Relaxed structures: Pnnm InS(100) on P21/m HfSe3(101)

3 cells of InS(100) on 3 of HfSe3(101), with [010] along [010]; the film is strained by +4.4% and −3.0% in the plane and −1.8% along its normal. The learned potential PET-MAD placed the film on the substrate, for up to three pairs of terminations. DFT then relaxed up to 6 Å on each side of the interface, with the rest of the substrate held and the rest of the film rigid, and the same atoms of each slab alone.

The interface (30 Hf, 60 In, 60 S and 90 Se atoms), relaxed in r2SCAN+rVV10:
240
Lattice="11.1691 0 0 0 11.5024 0 0 0 60.48" pbc="T T F"
Se 0.933 5.642 7.026
Se 4.656 5.642 7.026
Se 8.379 5.642 7.026
Se 2.794 8.569 7.29
Se 6.518 8.569 7.29
Se 10.24 8.569 7.29
Se 2.79 0.481 8.226
Se 6.513 0.481 8.226
Se 10.236 0.481 8.226
Hf 0.929 9.959 8.562
Hf 4.653 9.959 8.562
Hf 8.376 9.959 8.562
Se 0.929 4.214 8.905
Se 4.652 4.214 8.905
Se 8.375 4.214 8.905
Hf 2.792 6.217 8.926
Hf 6.515 6.217 8.926
Hf 10.238 6.217 8.926
Se 0.93 7.772 10.161
Se 4.654 7.772 10.161
Se 8.377 7.772 10.161
Se 2.797 10.898 10.323
Se 6.52 10.898 10.323
Se 10.243 10.898 10.323
Se 0.93 2.458 11.514
Se 4.653 2.458 11.514
Se 8.376 2.458 11.514
Se 2.793 5.423 11.739
Se 6.516 5.423 11.739
Se 10.239 5.423 11.739
Hf 0.931 7.037 12.882
Hf 4.654 7.037 12.882
Hf 8.377 7.037 12.882
Se 2.792 9.044 12.86
Se 6.515 9.044 12.86
Se 10.238 9.044 12.86
Se 0.931 1.073 13.415
Se 4.654 1.073 13.415
Se 8.377 1.073 13.415
Hf 2.792 3.08 13.393
Hf 6.515 3.08 13.393
Hf 10.238 3.08 13.393
Se 0.931 4.69 14.522
Se 4.654 4.69 14.522
Se 8.377 4.69 14.522
Se 2.792 7.659 14.777
Se 6.515 7.659 14.777
Se 10.238 7.659 14.777
Se 0.931 10.872 15.899
Se 4.654 10.872 15.899
Se 8.377 10.872 15.899
Se 2.792 2.339 16.154
Se 6.515 2.339 16.154
Se 10.238 2.339 16.154
Hf 0.931 3.949 17.283
Hf 4.654 3.949 17.283
Hf 8.377 3.949 17.283
Se 2.792 5.955 17.261
Se 6.515 5.955 17.261
Se 10.238 5.955 17.261
Se 0.931 9.487 17.816
Se 4.654 9.487 17.816
Se 8.377 9.487 17.816
Hf 2.792 11.494 17.794
Hf 6.515 11.494 17.794
Hf 10.238 11.494 17.794
Se 0.931 1.601 18.923
Se 4.654 1.601 18.923
Se 8.377 1.601 18.923
Se 2.792 4.571 19.177
Se 6.515 4.571 19.177
Se 10.238 4.571 19.177
Se 0.931 7.783 20.3
Se 4.654 7.783 20.3
Se 8.377 7.783 20.3
Se 2.792 10.753 20.555
Se 6.515 10.753 20.555
Se 10.238 10.753 20.555
Hf 0.931 0.86 21.684
Hf 4.654 0.86 21.684
Hf 8.377 0.86 21.684
Se 2.792 2.867 21.662
Se 6.515 2.867 21.662
Se 10.238 2.867 21.662
Se 0.931 6.399 22.217
Se 4.654 6.399 22.217
Se 8.377 6.399 22.217
Hf 2.792 8.405 22.195
Hf 6.515 8.405 22.195
Hf 10.238 8.405 22.195
Se 0.93 10.017 23.334
Se 4.652 10.015 23.323
Se 8.379 10.021 23.318
Se 2.792 1.481 23.575
Se 6.515 1.484 23.575
Se 10.236 1.482 23.574
Se 0.938 4.545 24.774
Se 4.689 4.523 24.875
Se 8.323 4.519 24.933
Se 2.785 7.674 24.904
Se 10.236 7.676 24.914
Se 6.517 7.645 24.958
Hf 0.933 9.247 26.122
Hf 4.646 9.26 26.091
Hf 8.367 9.322 26.061
Se 2.785 11.258 26.134
Se 6.514 11.294 26.052
Se 10.265 11.287 26.129
Hf 2.801 5.518 26.545
Hf 10.308 5.477 26.532
Hf 6.472 5.383 26.757
Se 0.961 3.474 26.885
Se 4.594 3.436 26.979
Se 8.464 3.498 27.067
Se 8.41 7.042 27.675
Se 0.921 6.91 27.826
Se 4.583 6.997 27.762
Se 2.792 9.841 28.021
Se 10.238 9.837 27.987
Se 6.494 9.886 27.951
S 6.345 4.904 29.531
S 6.155 1.028 29.954
In 7.669 6.862 30.212
S 5.949 8.554 30.659
In 7.075 3.012 31.027
S 9.563 3.392 31.173
S 9.897 7.256 31.207
S 9.514 11.032 31.255
In 7.022 10.71 31.398
S 2.845 1.912 31.839
S 2.782 9.512 31.875
S 3.148 5.833 32.001
In 4.591 3.807 32.175
In 4.388 11.49 32.433
In 9.998 1.48 32.787
In 10.015 5.3 32.818
In 4.591 7.904 32.898
In 9.994 9.166 32.899
S 7.562 5.559 33.524
S 7.587 1.605 33.619
S 7.58 9.283 33.728
In 1.381 1.714 33.827
In 1.459 5.55 33.807
In 1.387 9.344 33.898
In 7.243 3.619 35.102
S 2.144 3.611 35.344
In 7.283 11.22 35.331
In 7.305 7.309 35.419
S 2.124 11.309 35.372
S 2.019 7.417 35.472
S 9.742 3.597 35.696
S 9.847 7.415 35.707
S 9.807 11.266 35.717
In 4.579 3.595 36.09
In 4.579 7.429 36.09
In 4.579 11.263 36.09
In 10.166 1.676 37.305
In 10.166 5.51 37.305
In 10.166 9.344 37.305
S 4.178 1.672 37.744
S 4.178 5.506 37.744
S 4.178 9.34 37.744
S 7.648 1.687 37.853
S 7.648 5.521 37.853
S 7.648 9.355 37.853
In 1.661 1.686 38.293
In 1.661 5.52 38.293
In 1.661 9.354 38.293
In 7.243 3.599 39.507
In 7.243 7.433 39.507
In 7.243 11.267 39.507
S 2.059 3.605 39.946
S 2.059 7.439 39.946
S 2.059 11.274 39.946
S 9.762 3.59 40.054
S 9.762 7.424 40.054
S 9.762 11.258 40.054
In 4.579 3.595 40.495
In 4.579 7.429 40.495
In 4.579 11.263 40.495
In 10.166 1.676 41.71
In 10.166 5.51 41.71
In 10.166 9.344 41.71
S 4.178 1.672 42.149
S 4.178 5.506 42.149
S 4.178 9.34 42.149
S 7.648 1.687 42.258
S 7.648 5.521 42.258
S 7.648 9.355 42.258
In 1.661 1.686 42.698
In 1.661 5.52 42.698
In 1.661 9.354 42.698
In 7.243 3.599 43.912
In 7.243 7.433 43.912
In 7.243 11.267 43.912
S 2.059 3.605 44.351
S 2.059 7.439 44.351
S 2.059 11.274 44.351
S 9.762 3.59 44.459
S 9.762 7.424 44.459
S 9.762 11.258 44.459
In 4.579 3.595 44.9
In 4.579 7.429 44.9
In 4.579 11.263 44.9
In 10.166 1.676 46.115
In 10.166 5.51 46.115
In 10.166 9.344 46.115
S 4.178 1.672 46.554
S 4.178 5.506 46.554
S 4.178 9.34 46.554
S 7.648 1.687 46.663
S 7.648 5.521 46.663
S 7.648 9.355 46.663
In 1.681 1.677 47.007
In 1.681 5.511 47.007
In 1.681 9.345 47.007
In 7.109 3.605 48.263
In 7.109 7.439 48.263
In 7.109 11.273 48.263
S 1.996 3.594 48.663
S 1.996 7.428 48.663
S 1.996 11.262 48.663
S 9.495 3.608 49.226
S 9.495 7.442 49.226
S 9.495 11.276 49.226
In 4.493 3.599 49.409
In 4.493 7.433 49.409
In 4.493 11.267 49.409
In 10.863 1.693 50.267
In 10.863 5.527 50.267
In 10.863 9.361 50.267
S 4.276 1.681 51.018
S 4.276 5.516 51.018
S 4.276 9.35 51.018
In 1.96 1.683 52.085
In 1.96 5.518 52.085
In 1.96 9.352 52.085
S 1.59 3.599 53.468
S 1.59 7.433 53.468
S 1.59 11.268 53.468

The strained slab of Pnnm InS(100) alone (60 In and 60 S atoms), relaxed in r2SCAN+rVV10:
120
Lattice="11.1691 0 0 0 11.5024 0 0 0 35.84" pbc="T T F"
S 5.8 0.535 6.517
S 5.8 4.369 6.517
S 5.8 8.203 6.517
S 9.58 3.132 7.027
S 9.58 6.966 7.028
S 9.58 10.8 7.028
In 7.184 2.478 7.194
In 7.184 6.312 7.194
In 7.184 10.146 7.194
S 2.895 2.16 8.003
S 2.894 5.994 8.003
S 2.895 9.828 8.004
In 10.023 1.218 8.703
In 10.023 5.052 8.703
In 10.023 8.886 8.703
In 4.402 0.278 8.893
In 4.402 4.112 8.893
In 4.402 7.946 8.893
S 7.57 1.545 9.562
S 7.57 5.379 9.562
S 7.57 9.213 9.562
In 1.335 1.717 9.881
In 1.335 5.551 9.88
In 1.335 9.386 9.881
In 7.297 3.409 11.371
In 7.297 7.243 11.371
In 7.297 11.077 11.371
S 1.945 3.616 11.461
S 9.825 3.578 11.548
S 1.945 7.45 11.461
S 9.825 7.412 11.548
S 9.825 11.246 11.548
S 1.945 11.284 11.461
In 4.577 3.592 11.949
In 4.577 7.427 11.949
In 4.577 11.261 11.949
In 10.165 1.674 13.164
In 10.165 5.508 13.164
In 10.165 9.342 13.164
S 4.176 1.67 13.603
S 4.176 5.504 13.603
S 4.176 9.338 13.603
S 7.646 1.685 13.712
S 7.646 5.519 13.712
S 7.646 9.353 13.712
In 1.659 1.684 14.152
In 1.659 5.518 14.152
In 1.659 9.352 14.152
In 7.241 3.597 15.366
In 7.241 7.431 15.366
In 7.241 11.265 15.366
S 2.057 3.603 15.805
S 2.057 7.437 15.805
S 2.057 11.271 15.805
S 9.76 3.588 15.912
S 9.76 7.422 15.912
S 9.76 11.256 15.912
In 4.577 3.592 16.354
In 4.577 7.427 16.354
In 4.577 11.261 16.354
In 10.165 1.674 17.569
In 10.165 5.508 17.569
In 10.165 9.342 17.569
S 4.176 1.67 18.008
S 4.176 5.504 18.008
S 4.176 9.338 18.008
S 7.646 1.685 18.117
S 7.646 5.519 18.117
S 7.646 9.353 18.117
In 1.659 1.684 18.557
In 1.659 5.518 18.557
In 1.659 9.352 18.557
In 7.241 3.597 19.771
In 7.241 7.431 19.771
In 7.241 11.265 19.771
S 2.057 3.603 20.21
S 2.057 7.437 20.21
S 2.057 11.271 20.21
S 9.76 3.588 20.317
S 9.76 7.422 20.317
S 9.76 11.256 20.317
In 4.577 3.592 20.759
In 4.577 7.427 20.759
In 4.577 11.261 20.759
In 10.165 1.674 21.974
In 10.165 5.508 21.974
In 10.165 9.342 21.974
S 4.176 1.67 22.412
S 4.176 5.504 22.412
S 4.176 9.338 22.412
S 7.646 1.685 22.522
S 7.646 5.519 22.522
S 7.646 9.353 22.522
In 1.679 1.675 22.865
In 1.679 5.509 22.865
In 1.679 9.343 22.865
In 7.107 3.603 24.122
In 7.107 7.437 24.122
In 7.107 11.271 24.122
S 1.994 3.592 24.522
S 1.994 7.426 24.522
S 1.994 11.26 24.522
S 9.493 3.606 25.085
S 9.493 7.44 25.085
S 9.493 11.274 25.085
In 4.491 3.597 25.268
In 4.491 7.431 25.268
In 4.491 11.265 25.268
In 10.861 1.691 26.126
In 10.861 5.525 26.126
In 10.861 9.359 26.126
S 4.274 1.679 26.877
S 4.274 5.514 26.877
S 4.274 9.348 26.877
In 1.958 1.681 27.943
In 1.958 5.516 27.943
In 1.958 9.35 27.943
S 1.588 3.597 29.326
S 1.588 7.431 29.326
S 1.588 11.265 29.326

The interface (30 Hf, 60 In, 60 S and 90 Se atoms), relaxed in r2SCAN+rVV10:
240
Lattice="11.1691 0 0 0 11.5024 0 0 0 64.8" pbc="T T F"
Se 0.931 6.088 6.529
Se 4.654 6.088 6.529
Se 8.377 6.088 6.529
Se 0.929 4.337 8.125
Se 4.652 4.337 8.125
Se 8.375 4.337 8.125
Hf 2.791 6.304 8.55
Hf 6.514 6.304 8.55
Hf 10.237 6.304 8.55
Se 0.929 7.945 9.491
Se 4.652 7.945 9.491
Se 8.375 7.945 9.491
Se 0.927 2.503 10.792
Se 4.65 2.503 10.792
Se 8.373 2.503 10.792
Se 2.79 5.427 11.111
Se 6.513 5.427 11.111
Se 10.236 5.427 11.111
Hf 0.927 7.086 12.198
Hf 4.65 7.086 12.198
Hf 8.373 7.086 12.198
Se 2.785 9.075 12.205
Se 6.508 9.075 12.205
Se 10.231 9.075 12.205
Se 0.934 1.066 12.654
Se 4.658 1.066 12.654
Se 8.381 1.066 12.654
Hf 2.79 3.076 12.702
Hf 6.513 3.076 12.702
Hf 10.236 3.076 12.702
Se 0.931 4.69 13.835
Se 4.654 4.69 13.835
Se 8.377 4.69 13.835
Se 2.792 7.659 14.089
Se 6.515 7.659 14.089
Se 10.238 7.659 14.089
Se 0.931 10.872 15.212
Se 4.654 10.872 15.212
Se 8.377 10.872 15.212
Se 2.792 2.339 15.466
Se 6.515 2.339 15.466
Se 10.238 2.339 15.466
Hf 0.931 3.949 16.595
Hf 4.654 3.949 16.595
Hf 8.377 3.949 16.595
Se 2.792 5.955 16.573
Se 6.515 5.955 16.573
Se 10.238 5.955 16.573
Se 0.931 9.487 17.129
Se 4.654 9.487 17.129
Se 8.377 9.487 17.129
Hf 2.792 11.494 17.107
Hf 6.515 11.494 17.107
Hf 10.238 11.494 17.107
Se 0.931 1.601 18.236
Se 4.654 1.601 18.236
Se 8.377 1.601 18.236
Se 2.792 4.571 18.49
Se 6.515 4.571 18.49
Se 10.238 4.571 18.49
Se 0.931 7.783 19.613
Se 4.654 7.783 19.613
Se 8.377 7.783 19.613
Se 2.792 10.753 19.867
Se 6.515 10.753 19.867
Se 10.238 10.753 19.867
Hf 0.931 0.86 20.996
Hf 4.654 0.86 20.996
Hf 8.377 0.86 20.996
Se 2.792 2.867 20.974
Se 6.515 2.867 20.974
Se 10.238 2.867 20.974
Se 0.931 6.399 21.53
Se 4.654 6.399 21.53
Se 8.377 6.399 21.53
Hf 2.792 8.405 21.508
Hf 6.515 8.405 21.508
Hf 10.238 8.405 21.508
Se 0.931 10.015 22.637
Se 4.654 10.015 22.637
Se 8.377 10.015 22.637
Se 2.792 1.482 22.891
Se 6.515 1.482 22.891
Se 10.238 1.482 22.891
Se 0.931 4.695 24.014
Se 4.654 4.695 24.014
Se 8.377 4.695 24.014
Se 2.792 7.664 24.268
Se 6.515 7.664 24.268
Se 10.238 7.664 24.268
Hf 0.93 9.278 25.398
Hf 4.654 9.277 25.399
Hf 8.377 9.277 25.4
Se 2.79 11.283 25.449
Se 6.513 11.282 25.446
Se 10.236 11.281 25.437
Se 0.926 3.289 25.911
Se 4.652 3.288 25.91
Se 8.375 3.289 25.912
Hf 2.791 5.269 25.909
Hf 6.515 5.271 25.91
Hf 10.236 5.273 25.911
Se 0.933 6.93 26.988
Se 4.65 6.93 26.989
Se 8.374 6.933 26.993
Se 2.794 9.837 27.314
Se 6.516 9.841 27.316
Se 10.241 9.849 27.314
Se 2.786 4.381 28.596
Se 6.518 4.392 28.589
Se 10.232 4.391 28.597
Hf 0.925 6.034 29.531
Hf 4.648 6.024 29.528
Hf 8.377 6.044 29.546
Se 2.79 7.985 29.994
Se 6.493 7.987 29.992
Se 10.252 8.003 29.952
Se 2.788 6.223 31.573
Se 6.506 6.202 31.553
Se 10.238 6.252 31.554
S 8.446 0.652 33.484
S 8.454 4.442 33.545
S 8.202 8.359 33.615
In 8.646 6.405 34.926
In 8.722 10.275 34.932
In 8.654 2.517 34.965
S 10.985 6.403 35.949
S 10.995 2.552 35.983
S 11.046 10.241 35.975
In 6.33 6.372 36.642
In 6.339 2.579 36.674
In 6.475 10.249 36.747
S 4.734 4.471 37.216
In 0.078 8.308 37.55
In 0.086 0.649 37.579
In 0.025 4.487 37.551
S 5.08 8.319 37.728
S 5.082 0.657 37.783
S 8.717 4.477 38.334
S 8.778 8.326 38.336
S 8.784 0.641 38.357
In 2.702 0.654 38.716
In 2.637 4.479 38.672
In 2.705 8.312 38.688
In 8.419 2.561 39.985
In 8.413 6.405 39.966
In 8.427 10.227 40.002
S 3.249 2.596 40.29
S 3.257 6.374 40.268
S 3.24 10.224 40.313
S 10.923 2.567 40.493
S 10.916 6.4 40.49
S 10.934 10.233 40.495
In 5.728 2.566 40.905
In 5.728 6.401 40.905
In 5.728 10.235 40.905
In 0.147 0.647 42.12
In 0.147 4.482 42.12
In 0.147 8.316 42.12
S 5.328 0.643 42.559
S 5.328 4.478 42.559
S 5.328 8.312 42.559
S 8.797 0.659 42.669
S 8.797 4.493 42.669
S 8.797 8.327 42.669
In 2.81 0.658 43.108
In 2.81 4.492 43.108
In 2.81 8.326 43.108
In 8.392 2.571 44.323
In 8.392 6.405 44.323
In 8.392 10.239 44.323
S 3.208 2.577 44.761
S 3.208 6.411 44.761
S 3.208 10.245 44.761
S 10.911 2.562 44.869
S 10.911 6.396 44.869
S 10.911 10.23 44.869
In 5.728 2.566 45.31
In 5.728 6.401 45.31
In 5.728 10.235 45.31
In 0.147 0.647 46.525
In 0.147 4.482 46.525
In 0.147 8.316 46.525
S 5.328 0.643 46.964
S 5.328 4.478 46.964
S 5.328 8.312 46.964
S 8.797 0.659 47.074
S 8.797 4.493 47.074
S 8.797 8.327 47.074
In 2.81 0.658 47.513
In 2.81 4.492 47.513
In 2.81 8.326 47.513
In 8.392 2.571 48.728
In 8.392 6.405 48.728
In 8.392 10.239 48.728
S 3.208 2.577 49.166
S 3.208 6.411 49.166
S 3.208 10.245 49.166
S 10.911 2.562 49.274
S 10.911 6.396 49.274
S 10.911 10.23 49.274
In 5.728 2.566 49.715
In 5.728 6.401 49.715
In 5.728 10.235 49.715
In 0.147 0.647 50.93
In 0.147 4.482 50.93
In 0.147 8.316 50.93
S 5.328 0.643 51.369
S 5.328 4.478 51.369
S 5.328 8.312 51.369
S 8.797 0.659 51.478
S 8.797 4.493 51.478
S 8.797 8.327 51.478
In 2.83 0.649 51.822
In 2.83 4.483 51.822
In 2.83 8.317 51.822
In 8.259 2.576 53.079
In 8.259 6.411 53.079
In 8.259 10.245 53.079
S 3.145 2.566 53.479
S 3.145 6.4 53.479
S 3.145 10.234 53.479
S 10.644 2.58 54.041
S 10.644 6.414 54.041
S 10.644 10.248 54.041
In 5.642 2.57 54.224
In 5.642 6.405 54.224
In 5.642 10.239 54.224
In 0.844 0.665 55.083
In 0.844 4.499 55.083
In 0.844 8.333 55.083
S 5.425 0.653 55.834
S 5.425 4.487 55.834
S 5.425 8.322 55.834
In 3.109 0.655 56.9
In 3.109 4.489 56.9
In 3.109 8.323 56.9
S 2.74 2.571 58.283
S 2.74 6.405 58.283
S 2.74 10.239 58.283
